Relaxed structures from a DFT study of these cases:
- interstitial F in IrO2 (P42/mnm)
- a neutral Ir vacancy in IrO2 (P42/mnm)
- F trapped at a vacancy of Ir in IrO2 (P42/mnm)
- a neutral O vacancy in IrO2 (P42/mnm)
- F trapped at a vacancy of O in IrO2 (P42/mnm)
- F migration by the interstitial mechanism in IrO2 (P42/mnm)

They can include metastable forms, forms that only their symmetry keeps from distorting, and reference structures, such as a clean host or a free molecule. Many lattices were held, and may come from another functional. Learned potentials proposed many of the starting structures, and made any amorphous part.

A perfect crystal (IrO2), loosely relaxed in PBEsol with the lattice free:
{"group": "P4_2/mnm", "cell": {"a": 4.484, "c": 3.163}, "sites": [["Ir", "2a", 0, 0, 0], ["O", "4f", 0.1911, 0.8089, 0.5]]}

A perfect crystal (IrO2), loosely relaxed in RPBE with the lattice free:
{"group": "P4_2/mnm", "cell": {"a": 4.575, "c": 3.201}, "sites": [["Ir", "2a", 0, 0, 0], ["O", "4f", 0.1917, 0.8083, 0.5]]}

A perfect crystal (IrO2), loosely relaxed in r2SCAN with the lattice free:
{"group": "P4_2/mnm", "cell": {"a": 4.506, "c": 3.177}, "sites": [["Ir", "2a", 0, 0, 0], ["O", "4f", 0.1913, 0.8087, 0.5]]}

A supercell (1 F, 48 Ir and 96 O atoms), relaxed in r2SCAN:
145
Lattice="9.0115 9.0115 0 -9.0115 9.0115 0 0 9.0115 9.5318" pbc="T T T"
O -1.388 3.131 0.019
Ir 4.507 4.508 0.001
O -3.114 5.882 0
O -5.888 7.626 0.003
O -1.381 7.603 0
O 3.117 7.63 0.001
Ir 4.512 9.014 0.001
Ir 9.003 9.022 0.01
O -7.604 10.393 0.014
Ir 0.001 13.521 0.001
O -3.113 14.907 0.005
O 1.019 3.735 1.538
O -0.832 5.346 1.595
O 3.641 5.366 1.591
Ir -2.244 6.734 1.591
Ir 2.245 6.757 1.585
O -3.621 8.132 1.581
O 0.856 8.146 1.585
O 5.361 8.15 1.592
O -5.311 9.853 1.581
O -0.86 9.869 1.587
O 3.639 9.876 1.585
O 8.127 9.879 1.597
Ir -6.698 11.227 1.589
Ir -2.246 11.263 1.586
Ir 2.244 11.264 1.587
Ir 6.717 11.305 1.604
O 5.293 12.644 1.567
O -3.636 12.655 1.587
O 0.857 12.658 1.59
O -0.864 14.388 1.589
O 3.63 14.386 1.583
Ir -2.256 15.777 1.59
Ir 2.251 15.777 1.588
O 0.846 17.147 1.586
Ir 0.044 4.449 3.177
O 1.338 5.9 3.178
O -1.384 7.602 3.177
O 3.104 7.613 3.177
Ir -4.477 8.987 3.177
Ir -0.004 9.004 3.177
Ir 4.495 9.01 3.177
O -3.095 10.389 3.177
O 1.384 10.398 3.177
O 5.865 10.422 3.178
O -5.846 12.09 3.178
O -1.391 12.129 3.177
O 3.094 12.133 3.177
O 7.164 12.516 3.178
Ir -4.5 13.516 3.177
Ir -0.004 13.523 3.177
Ir 4.481 13.527 3.177
O -3.119 14.915 3.177
O 1.386 14.915 3.177
O 5.867 14.923 3.177
O 3.134 16.615 3.177
O -1.415 16.655 3.177
Ir 0.014 18.02 3.177
O 1.676 19.144 3.177
F 0.014 20.52 3.176
O -0.832 5.347 4.76
Ir 2.245 6.757 4.77
O 0.856 8.146 4.77
O -5.31 9.854 4.773
O -0.86 9.869 4.768
O 3.639 9.876 4.77
Ir -6.699 11.228 4.765
Ir -2.246 11.263 4.769
Ir 2.244 11.264 4.767
Ir 6.717 11.305 4.751
O 5.293 12.644 4.787
O -7.994 12.746 4.817
O -3.636 12.656 4.768
O 0.857 12.658 4.764
O -5.37 14.377 4.764
O -0.864 14.388 4.766
O 3.63 14.386 4.772
Ir 6.767 15.746 4.763
Ir -2.256 15.777 4.765
Ir 2.251 15.778 4.766
O 0.846 17.147 4.769
O 5.39 17.144 4.773
O -3.651 17.161 4.763
O -0.884 18.891 4.758
O -3.113 14.907 6.349
Ir -0.008 18.033 6.344
O 1.408 19.404 6.341
O -1.388 21.154 6.336
O -1.381 7.603 6.354
Ir -0.002 9.009 6.359
O -3.095 10.396 6.363
O 1.387 10.399 6.359
O -5.883 12.129 6.369
O -1.39 12.133 6.358
O 3.098 12.131 6.359
Ir -4.505 13.519 6.353
Ir 0.001 13.521 6.353
Ir 4.486 13.522 6.363
O -7.62 14.925 6.369
O 1.39 14.917 6.356
O 5.898 14.893 6.354
O -5.895 16.641 6.353
O -1.394 16.636 6.356
O 3.123 16.637 6.352
Ir -4.499 18.025 6.354
Ir 4.531 18.013 6.36
O -3.084 19.383 6.362
Ir 0.026 22.532 6.36
O -0.855 9.883 7.948
Ir 2.255 11.26 7.946
O -3.647 12.655 7.946
O 0.868 12.652 7.935
O -5.366 14.394 7.934
O -0.866 14.369 7.944
Ir -6.757 15.784 7.945
Ir -2.249 15.761 7.942
Ir 2.255 15.784 7.941
Ir 6.762 15.761 7.944
O -3.64 17.149 7.936
O 0.861 17.169 7.933
O -5.356 18.886 7.946
O -0.855 18.895 7.939
O 3.656 18.886 7.941
Ir -2.245 20.28 7.934
Ir 2.255 20.271 7.941
O -3.647 21.666 7.941
O -0.866 23.381 7.942
Ir -2.245 11.269 7.952
O 3.646 14.394 7.952
O 5.372 17.149 7.95
O -8.15 17.169 7.954
O 0.868 21.664 7.951
O 3.129 12.129 9.517
Ir 0.026 13.52 9.526
O 1.392 14.926 9.518
O 7.618 16.635 9.531
Ir -4.481 18.013 9.526
Ir -0.002 18.02 9.527
O -3.095 19.407 9.524
O 1.388 19.411 9.527
O 5.927 19.383 9.525
O -1.39 21.144 9.529
O 3.098 21.142 9.527
Ir 4.486 22.534 9.523
O 1.39 23.928 9.53

A supercell (47 Ir and 96 O atoms), relaxed in r2SCAN:
143
Lattice="9.0115 9.0115 0 -9.0115 9.0115 0 0 9.0115 9.5318" pbc="T T T"
O 1.431 1.431 0
O -1.372 3.09 0
O 3.128 3.13 0
Ir -4.506 4.506 0
Ir -0.002 4.505 0
Ir 4.505 4.506 0
O -3.116 5.896 0
O 1.384 5.903 0
O 5.882 5.882 0
O -5.922 7.641 0
O -1.391 7.622 0
O 3.107 7.628 0
O 7.579 7.58 0
Ir -4.507 9.01 0
Ir -0.001 9.011 0
Ir 4.506 9.013 0
O -3.108 10.395 0
O 1.39 10.401 0
O 5.921 10.382 0
O -1.385 12.12 0
O 3.114 12.127 0
Ir 0.001 13.518 0
O 1.371 14.933 0
O 0.875 3.652 1.583
O -0.864 5.366 1.589
O 3.643 5.368 1.592
Ir -2.252 6.76 1.59
Ir 2.251 6.76 1.589
O -3.646 8.147 1.589
O 5.359 8.136 1.583
O 0.859 8.152 1.596
O -5.359 9.887 1.583
O -0.86 9.871 1.596
O 3.645 9.876 1.589
O 8.13 9.893 1.624
Ir 6.798 11.224 1.598
Ir -6.756 11.268 1.554
Ir -2.252 11.263 1.589
Ir 2.251 11.263 1.591
O 5.379 12.643 1.578
O -3.644 12.655 1.592
O 0.863 12.656 1.589
O -0.876 14.371 1.583
O 3.632 14.391 1.578
Ir -2.257 15.766 1.554
Ir 2.213 15.81 1.598
O 0.882 17.142 1.624
Ir 0 18.023 3.108
Ir 0.001 4.506 3.177
O 1.389 5.898 3.178
O -1.39 7.623 3.185
O 3.112 7.622 3.178
Ir -4.506 9.014 3.177
Ir -0.001 9.012 3.2
Ir 4.505 9.009 3.177
O -3.114 10.401 3.178
O 1.388 10.4 3.185
O 5.892 10.407 3.178
O -5.897 12.127 3.182
O -1.39 12.125 3.178
O 3.114 12.126 3.177
O 7.615 12.13 3.178
Ir -4.506 13.517 3.189
Ir -0.002 13.517 3.177
Ir 4.505 13.517 3.165
O -3.115 14.908 3.182
O 1.396 14.903 3.178
O 5.897 14.908 3.177
O -1.395 16.629 3.151
O 3.119 16.626 3.178
O 1.394 19.417 3.151
O 0.862 17.16 4.732
O -0.862 18.885 4.732
O -0.863 5.368 4.767
Ir 2.251 6.76 4.764
O 0.861 8.149 4.8
O -5.368 9.874 4.765
O -0.863 9.874 4.8
O 3.643 9.874 4.767
Ir -6.758 11.266 4.76
Ir -2.252 11.263 4.764
Ir 2.253 11.266 4.772
O -8.15 12.655 4.765
O -3.646 12.656 4.772
O 0.861 12.654 4.767
O 5.366 12.656 4.759
O -5.367 14.379 4.772
O -0.862 14.38 4.765
O 3.645 14.378 4.759
Ir -2.255 15.769 4.76
Ir 2.251 15.771 4.768
Ir 6.757 15.769 4.772
O -3.644 17.16 4.765
O 5.367 17.16 4.767
Ir -2.252 20.274 4.768
O 3.114 12.127 6.35
Ir 4.505 13.517 6.343
O 5.896 14.908 6.35
O -1.39 16.634 6.346
Ir 0 18.023 6.332
O 1.389 19.412 6.346
O -1.395 7.617 6.381
Ir -0.001 9.012 6.424
O -3.12 10.408 6.353
O 1.394 10.405 6.381
O -5.898 12.127 6.355
O -1.397 12.131 6.353
Ir -4.506 13.517 6.367
Ir 0.001 13.517 6.355
O -7.616 14.904 6.353
O -3.115 14.908 6.355
O 1.389 14.909 6.354
O -5.893 16.627 6.353
O 3.113 16.634 6.354
Ir -4.506 18.025 6.355
Ir 4.505 18.021 6.355
O -3.113 19.412 6.354
O -1.39 21.136 6.354
Ir -0.002 22.529 6.355
O -0.883 9.893 7.907
Ir -2.214 11.225 7.934
O 0.875 12.663 7.948
O -0.864 14.378 7.943
O 3.643 14.38 7.939
Ir -6.799 15.81 7.934
Ir -2.252 15.771 7.941
Ir 2.251 15.772 7.942
O -8.131 17.141 7.908
O 5.359 17.147 7.948
O -3.646 17.159 7.942
O 0.859 17.163 7.936
O -5.36 18.899 7.949
O -0.86 18.882 7.936
O 3.645 18.887 7.943
Ir -2.252 20.274 7.942
Ir 2.251 20.275 7.941
O -3.644 21.666 7.939
O 0.863 21.668 7.943
O -0.876 23.383 7.948
Ir 2.256 11.268 7.977
O -3.633 12.643 7.953
O -5.38 14.391 7.954
Ir 6.755 15.766 7.977

A supercell (1 F, 47 Ir and 96 O atoms), relaxed in r2SCAN:
144
Lattice="9.0115 9.0115 0 -9.0115 9.0115 0 0 9.0115 9.5318" pbc="T T T"
O -1.369 3.089 -0.001
Ir -0.003 4.511 -0.001
Ir 4.504 4.507 -0.001
O 1.382 5.909 -0.001
O -1.393 7.625 -0.001
O 3.103 7.63 -0.001
Ir -4.508 9.007 -0.001
Ir -0.004 9.015 0
Ir 4.501 9.014 -0.001
O -3.117 10.402 -0.001
O 1.387 10.404 -0.001
O 5.923 10.38 -0.001
O -1.391 12.129 -0.001
Ir 0.004 13.52 -0.001
F 0.629 17.393 0.081
O 0.88 3.675 1.589
O -0.865 5.369 1.589
O 3.642 5.37 1.593
Ir -2.252 6.76 1.589
Ir 2.248 6.763 1.589
O 5.336 8.131 1.589
O -3.642 8.151 1.589
O 0.856 8.155 1.593
O -5.373 9.881 1.579
O -0.864 9.876 1.593
O 3.643 9.877 1.589
Ir 6.792 11.231 1.598
Ir -6.753 11.287 1.557
Ir -2.255 11.267 1.588
Ir 2.251 11.263 1.589
O 5.386 12.637 1.577
O -3.646 12.657 1.59
O 0.86 12.653 1.589
O -0.869 14.385 1.579
O 3.66 14.363 1.581
Ir 2.274 15.749 1.604
Ir -2.276 15.764 1.557
O 8.122 9.902 1.659
O 0.938 17.088 1.781
Ir -0.022 18.046 3.138
Ir -0.001 4.514 3.179
O 1.387 5.902 3.178
O -1.392 7.625 3.182
O 3.109 7.625 3.178
Ir -4.506 9.015 3.174
Ir -0.001 9.012 3.19
Ir 4.498 9.012 3.179
O -3.121 10.409 3.174
O 1.386 10.403 3.182
O 5.884 10.412 3.18
O -5.892 12.125 3.185
O -1.398 12.133 3.174
O 3.119 12.121 3.176
O 7.61 12.139 3.181
Ir -4.505 13.517 3.186
Ir -0.004 13.518 3.174
Ir 4.516 13.507 3.171
O -3.113 14.903 3.185
O 1.432 14.861 3.189
O 5.903 14.903 3.176
O -1.413 16.638 3.154
O 3.163 16.591 3.189
O 1.385 19.436 3.155
O 0.862 17.161 4.745
O -0.865 18.889 4.745
O -0.863 5.375 4.77
O 0.862 8.149 4.787
O -3.643 8.156 4.764
O -5.374 9.875 4.76
O -0.866 9.878 4.788
O 3.637 9.875 4.77
Ir -6.761 11.27 4.761
Ir -2.256 11.268 4.762
Ir 2.251 11.269 4.769
Ir 6.755 11.267 4.768
O -3.645 12.656 4.768
O 0.855 12.654 4.764
O 5.368 12.654 4.763
O -5.363 14.375 4.769
O -0.863 14.386 4.76
O 3.65 14.373 4.762
Ir -6.755 15.767 4.762
Ir -2.258 15.772 4.761
Ir 2.258 15.765 4.769
Ir 6.753 15.772 4.769
O -3.645 17.166 4.767
O 0.856 21.667 4.767
O 3.12 12.125 6.345
Ir 4.507 13.516 6.344
O -7.584 14.868 6.344
O 5.899 14.903 6.344
O -5.857 16.596 6.345
O -1.391 16.636 6.348
Ir 0 18.023 6.342
O 1.387 19.414 6.348
O -1.412 7.627 6.375
Ir -0.016 9.027 6.395
O -3.125 10.411 6.351
O 1.386 10.423 6.375
O -5.894 12.122 6.354
O -1.4 12.137 6.351
Ir -4.499 13.51 6.361
Ir -0.001 13.525 6.351
O -3.11 14.904 6.354
O 1.386 14.914 6.352
O 3.109 16.637 6.352
Ir -4.507 18.026 6.356
Ir 4.498 18.023 6.351
O -3.121 19.419 6.356
O -1.397 21.144 6.356
Ir -0.003 22.53 6.356
O -8.083 17.095 7.764
O -0.886 9.898 7.878
Ir -2.216 11.227 7.933
O 0.88 12.687 7.94
O -5.358 14.37 7.949
O -0.865 14.381 7.941
O 3.642 14.382 7.937
Ir -6.754 15.765 7.929
Ir -2.252 15.772 7.941
Ir 2.248 15.775 7.941
O 5.335 17.142 7.941
O -3.642 17.163 7.942
O 0.857 17.166 7.938
O -0.864 18.887 7.939
O 3.643 18.889 7.941
Ir -2.255 20.278 7.943
Ir 2.251 20.275 7.941
O -3.646 21.668 7.941
O 0.86 21.664 7.942
Ir 2.259 11.288 7.972
O -3.626 12.637 7.951
Ir 6.735 15.764 7.972
O -5.374 18.892 7.951
O -0.869 23.397 7.951
O 1.383 10.569 9.528
Ir -4.49 13.502 9.529
O -3.108 14.903 9.53
O -5.886 16.613 9.53
O 7.453 16.641 9.528
O 3.119 21.132 9.53
O -5.874 21.158 9.531
O -3.135 23.896 9.531
O 1.41 23.909 9.531

A supercell (1 F, 47 Ir and 96 O atoms), relaxed in r2SCAN:
144
Lattice="9.0115 9.0115 0 -9.0115 9.0115 0 0 9.0115 9.5318" pbc="T T T"
O -1.411 3.127 0.001
O 3.134 3.138 -0.001
Ir -0.005 4.505 -0.001
O -3.122 5.905 0.001
Ir -4.503 9.01 -0.001
Ir 4.507 9.017 -0.001
O -7.467 10.403 0.009
O 5.884 10.423 0.001
O 3.106 12.134 0.001
Ir 0.001 13.514 -0.001
Ir 4.487 13.536 0.005
O -1.389 16.477 0.008
O 0.869 3.639 1.579
O -0.86 5.372 1.588
O 3.645 5.367 1.588
Ir -2.252 6.761 1.589
Ir 2.255 6.757 1.585
O -3.645 8.147 1.589
O 0.863 8.148 1.588
O 5.373 8.142 1.579
O -5.338 9.894 1.589
O -0.858 9.87 1.59
O 3.64 9.872 1.588
Ir -6.736 11.273 1.56
Ir -2.25 11.261 1.588
Ir 2.25 11.264 1.589
Ir 6.766 11.256 1.601
O -3.643 12.654 1.593
O 0.864 12.655 1.589
O 5.362 12.662 1.58
O -0.882 14.349 1.589
O 3.624 14.4 1.581
Ir -2.261 15.747 1.56
Ir 2.21 15.813 1.596
O 0.879 17.143 1.644
O 8.092 9.928 1.738
Ir 0.007 18.015 3.135
Ir 0.002 4.504 3.173
O 1.396 5.891 3.172
O -1.388 7.621 3.18
O 3.12 7.616 3.172
Ir -4.5 9.012 3.179
Ir -0.001 9.012 3.184
Ir 4.507 9.009 3.173
O -3.11 10.398 3.177
O 1.391 10.399 3.18
O 5.863 10.435 3.183
O -5.899 12.132 3.187
O -1.387 12.122 3.177
O 3.11 12.131 3.175
O 7.589 12.159 3.183
Ir -4.507 13.519 3.185
Ir 0 13.512 3.179
Ir 4.499 13.524 3.168
O -3.121 14.911 3.187
O 1.397 14.902 3.179
O 5.893 14.913 3.175
O -1.389 16.614 3.157
O 3.121 16.627 3.179
O 1.408 19.412 3.157
O 0.865 17.157 4.74
O -0.864 18.887 4.743
O -0.859 5.367 4.762
Ir 2.257 6.755 4.759
O -3.639 8.149 4.769
O 0.868 8.144 4.774
O -0.861 9.873 4.781
O 3.645 9.871 4.763
Ir -6.755 11.264 4.762
Ir -2.258 11.27 4.76
Ir 2.257 11.264 4.769
Ir 6.755 11.268 4.769
O -8.15 12.65 4.76
O -3.652 12.663 4.768
O 0.862 12.65 4.769
O 5.362 12.66 4.76
O -5.369 14.381 4.765
O -0.856 14.383 4.766
O 3.644 14.379 4.761
Ir -2.253 15.767 4.762
Ir 2.254 15.769 4.768
Ir 6.759 15.766 4.769
O -3.639 17.161 4.76
O 3.641 18.879 4.766
O -3.163 10.443 6.339
O 3.112 12.131 6.345
O -1.432 12.175 6.339
Ir 4.504 13.518 6.343
O -7.61 14.896 6.347
O 5.892 14.911 6.345
O -5.885 16.621 6.347
O -1.388 16.633 6.348
Ir 0 18.022 6.338
O 1.39 19.41 6.348
O -1.385 7.599 6.373
Ir 0.032 8.979 6.38
O 1.411 10.396 6.374
O -5.905 12.133 6.354
Ir -4.52 13.532 6.359
Ir 0.002 13.519 6.355
O -3.121 14.916 6.354
O 1.397 14.902 6.356
O 3.121 16.626 6.356
Ir -4.5 18.024 6.351
Ir 4.504 18.021 6.355
O -3.111 19.412 6.353
O -1.389 21.134 6.353
Ir -0.001 22.522 6.35
O -0.943 9.948 7.754
Ir -2.297 11.308 7.925
O -0.863 14.382 7.942
O 3.645 14.379 7.939
Ir -6.791 15.802 7.929
Ir -2.253 15.773 7.941
Ir 2.254 15.769 7.941
O -8.119 17.13 7.865
O -3.646 17.158 7.941
O 0.862 17.16 7.936
O -5.34 18.904 7.942
O -0.858 18.881 7.936
O 3.641 18.887 7.941
Ir -2.25 20.273 7.941
Ir 2.25 20.276 7.941
O -3.643 21.666 7.937
O 0.864 21.668 7.941
O -0.881 23.362 7.941
Ir 2.273 11.271 7.974
O -3.672 12.683 7.95
O 0.867 12.651 7.951
O -5.388 14.399 7.954
Ir 6.753 15.75 7.974
O 5.372 17.156 7.952
F -0.618 9.633 9.267
Ir 4.507 13.517 9.53
O 1.39 14.907 9.529
O 5.874 14.889 9.531
O -1.389 16.632 9.53
O 3.116 16.633 9.529
O -5.926 16.656 9.529
Ir 0.003 18.02 9.528
O -3.105 19.405 9.53
O 1.392 19.411 9.53
O -1.383 21.127 9.53
O 1.367 23.948 9.53

A supercell (1 F, 47 Ir and 96 O atoms), relaxed in r2SCAN:
144
Lattice="9.0115 9.0115 0 -9.0115 9.0115 0 0 9.0115 9.5318" pbc="T T T"
F 0.27 1.021 0.003
O -1.406 3.084 0
Ir -0.006 4.481 -0.001
Ir 4.519 4.518 -0.001
O -3.116 5.897 -0.001
O 1.384 5.882 -0.001
O 5.889 5.9 -0.001
O -5.913 7.639 0
O -1.381 7.612 -0.001
O 3.102 7.618 0
Ir -4.491 9.004 -0.001
Ir 0.001 9.008 -0.001
Ir 4.494 9.01 -0.001
O -7.297 10.254 -0.001
O -3.1 10.398 -0.001
O 1.384 10.405 -0.001
O 5.885 10.393 -0.001
O -5.857 12.149 -0.001
O -1.379 12.124 -0.001
O 3.105 12.135 -0.001
Ir 0.002 13.528 -0.001
Ir 4.491 13.53 -0.001
O 1.369 14.946 0
O -1.424 16.597 -0.001
O 0.866 3.618 1.581
O -0.864 5.351 1.585
O 3.649 5.372 1.589
Ir -2.245 6.753 1.588
Ir 2.246 6.751 1.587
O -3.632 8.144 1.591
O 0.86 8.147 1.593
O 5.356 8.142 1.584
O -5.318 9.885 1.602
O -0.86 9.869 1.592
O 3.63 9.872 1.587
Ir 6.749 11.24 1.609
Ir -6.703 11.279 1.596
Ir -2.246 11.266 1.587
Ir 2.246 11.269 1.588
O -3.633 12.665 1.592
O 0.864 12.666 1.587
O 5.368 12.668 1.575
O -0.873 14.379 1.584
O 3.626 14.401 1.579
Ir -2.252 15.777 1.555
Ir 2.218 15.813 1.602
O 7.947 9.808 1.741
O 0.889 17.143 1.666
Ir -0.01 18.023 3.137
Ir 0 4.494 3.172
O 1.387 5.888 3.175
O -1.382 7.617 3.181
O 3.112 7.613 3.171
Ir -4.49 9.008 3.182
Ir 0.001 9.012 3.192
Ir 4.495 9.009 3.175
O -3.109 10.404 3.176
O 1.387 10.405 3.182
O 5.826 10.459 3.196
O -1.384 12.126 3.175
O 3.112 12.135 3.171
O 7.602 12.132 3.18
O -5.896 12.157 3.203
Ir -4.496 13.532 3.186
Ir -0.002 13.522 3.177
Ir 4.501 13.529 3.166
O -3.109 14.914 3.179
O 1.402 14.903 3.182
O 5.896 14.912 3.174
O -1.384 16.609 3.167
O 3.131 16.622 3.184
O 1.4 19.422 3.163
O 0.871 17.166 4.74
O -0.874 18.886 4.745
O -0.862 5.365 4.76
Ir 2.252 6.757 4.759
O 0.87 8.154 4.791
O -0.873 9.875 4.786
O 3.639 9.87 4.767
Ir -6.758 11.27 4.769
Ir -2.26 11.273 4.758
Ir 2.254 11.271 4.761
Ir 6.752 11.273 4.773
O -3.642 12.673 4.771
O 0.859 12.654 4.763
O 5.37 12.673 4.76
O -5.361 14.387 4.77
O -0.862 14.376 4.771
O 3.651 14.387 4.761
Ir -2.251 15.765 4.763
Ir 2.252 15.769 4.771
Ir 6.761 15.766 4.768
O -3.638 17.159 4.755
O 5.374 17.16 4.776
O 3.639 18.882 4.764
O 0.859 21.665 4.768
O -3.185 10.459 6.335
O 3.116 12.157 6.328
Ir 4.516 13.532 6.345
O -7.611 14.904 6.349
O -5.881 16.622 6.347
O -1.382 16.628 6.35
Ir -4.49 18.02 6.348
Ir 0.001 18.023 6.339
O 1.387 19.416 6.349
O -1.384 7.599 6.364
Ir -0.01 9.013 6.394
O 1.4 10.41 6.368
O -5.9 12.135 6.36
O -1.41 12.134 6.351
Ir -4.511 13.529 6.365
Ir 0.001 13.506 6.359
O -3.115 14.912 6.357
O 1.388 14.9 6.355
O 5.903 14.914 6.352
O 3.112 16.624 6.36
Ir 4.495 18.021 6.356
O -3.109 19.416 6.355
O -1.384 21.137 6.356
Ir -0.002 22.533 6.354
O -1.059 9.812 7.79
Ir -2.262 11.241 7.922
Ir 2.309 11.279 7.935
O 0.866 12.63 7.95
O -0.864 14.363 7.945
O 3.65 14.383 7.941
Ir -6.794 15.813 7.929
Ir -2.245 15.765 7.942
Ir 2.247 15.762 7.944
O -8.123 17.145 7.865
O -3.632 17.155 7.94
O 0.86 17.159 7.938
O 5.356 17.153 7.947
O -5.319 18.896 7.929
O -0.86 18.88 7.939
O 3.629 18.883 7.943
Ir -2.246 20.277 7.943
Ir 2.246 20.28 7.943
O -3.632 21.677 7.939
O 0.864 21.678 7.944
O -0.873 23.39 7.947
O -3.644 12.668 7.955
O -5.386 14.401 7.952
Ir 6.76 15.777 7.976

A supercell (1 F, 47 Ir and 96 O atoms), relaxed in r2SCAN:
144
Lattice="9.0115 9.0115 0 -9.0115 9.0115 0 0 9.0115 9.5318" pbc="T T T"
O -1.382 3.096 -0.001
O 3.108 3.11 -0.001
Ir -4.503 4.509 0
Ir -0.004 4.496 -0.001
Ir 4.494 4.495 0
O -3.114 5.898 0
O 1.384 5.894 0
O 5.877 5.877 0
O -5.916 7.631 0
O -1.39 7.624 0
O 3.107 7.624 0
O 7.552 7.553 0
O 8.48 8.484 -0.001
Ir -4.517 9.008 0
Ir -0.001 9.012 0
Ir 4.505 9.011 0
O -3.117 10.396 0
O 1.39 10.401 0
O 5.929 10.381 0
O -1.39 12.12 0
O 3.116 12.13 0
Ir -0.002 13.518 0
O 1.369 14.941 0
O 0.86 3.638 1.591
O -0.863 5.367 1.585
O 3.638 5.365 1.586
Ir -2.252 6.761 1.586
Ir 2.25 6.758 1.587
O -3.646 8.149 1.585
O 5.359 8.145 1.595
O 0.861 8.151 1.591
O -5.374 9.874 1.591
O -0.861 9.874 1.591
O 3.646 9.877 1.587
Ir 6.78 11.243 1.604
Ir -6.746 11.278 1.605
Ir -2.254 11.262 1.587
Ir 2.253 11.265 1.586
O -3.649 12.65 1.586
O 5.371 12.646 1.58
O 0.864 12.657 1.587
O -0.867 14.371 1.595
O 3.634 14.384 1.58
Ir -2.277 15.747 1.608
Ir 2.23 15.793 1.604
O 8.172 9.985 1.713
O 0.971 17.183 1.714
Ir -0.002 4.508 3.175
O 1.39 5.896 3.172
O -1.389 7.624 3.177
O 3.115 7.62 3.175
Ir -4.505 9.011 3.175
Ir 0.001 9.014 3.187
Ir 4.502 9.012 3.178
O -3.116 10.402 3.172
O 1.392 10.404 3.177
O 5.883 10.415 3.184
O -5.899 12.128 3.183
O -1.394 12.128 3.175
O 3.116 12.129 3.17
O 7.58 12.165 3.189
Ir -4.509 13.515 3.177
Ir 0 13.515 3.178
Ir 4.505 13.518 3.168
O -3.12 14.903 3.191
O 1.403 14.894 3.184
O 5.896 14.908 3.171
O -1.393 16.632 3.177
O 3.152 16.593 3.189
Ir 0.006 18.03 3.151
O 1.403 19.426 3.187
O -0.859 5.373 4.764
Ir -2.252 6.76 4.757
O 0.869 8.149 4.781
O -3.641 8.153 4.764
O -5.37 9.874 4.765
O -0.864 9.882 4.781
O 3.642 9.874 4.767
Ir -2.261 11.269 4.758
Ir 2.255 11.268 4.758
Ir 6.751 11.269 4.773
O -3.654 12.654 4.767
O 0.86 12.654 4.766
O 5.358 12.654 4.764
O -5.37 14.371 4.767
O -0.859 14.384 4.767
O 3.643 14.371 4.764
Ir -6.755 15.764 4.758
Ir -2.252 15.772 4.774
Ir 2.257 15.764 4.773
O -3.641 17.165 4.767
O 0.869 17.16 4.75
O -0.864 18.894 4.751
Ir 2.255 20.279 4.773
O 0.86 21.665 4.765
O -3.13 10.415 6.347
O 1.403 10.415 6.344
O 3.113 12.128 6.348
O -1.432 12.166 6.342
O -7.609 14.895 6.348
O 5.891 14.903 6.34
O -5.859 16.593 6.342
Ir 0.001 18.026 6.345
O -1.393 7.62 6.355
Ir 0.006 9.019 6.381
O -5.896 12.129 6.361
Ir -4.507 13.518 6.363
Ir -0.002 13.52 6.356
Ir 4.502 13.515 6.354
O -3.116 14.908 6.36
O 1.39 14.908 6.359
O -1.389 16.636 6.354
O 3.115 16.631 6.357
Ir -4.505 18.022 6.356
Ir 4.502 18.024 6.353
O -3.116 19.413 6.359
O 1.392 19.415 6.354
O -1.393 21.14 6.357
Ir 0 22.526 6.353
O -0.84 9.985 7.817
O -8.04 17.184 7.817
Ir -2.232 11.243 7.927
Ir 2.266 11.278 7.926
O 0.861 12.65 7.94
O -0.863 14.379 7.946
O 3.638 14.376 7.945
Ir 6.734 15.747 7.923
Ir -6.781 15.793 7.927
Ir -2.252 15.772 7.945
Ir 2.25 15.77 7.945
O -3.646 17.16 7.946
O 0.861 17.163 7.94
O 5.358 17.156 7.936
O -5.374 18.885 7.94
O -0.861 18.886 7.94
O 3.646 18.889 7.944
Ir -2.254 20.274 7.944
Ir 2.253 20.277 7.945
O -3.649 21.662 7.945
O 0.864 21.669 7.944
O -0.867 23.383 7.936
O -3.64 12.646 7.951
O -5.378 14.384 7.952
F -7.642 19.387 9.53
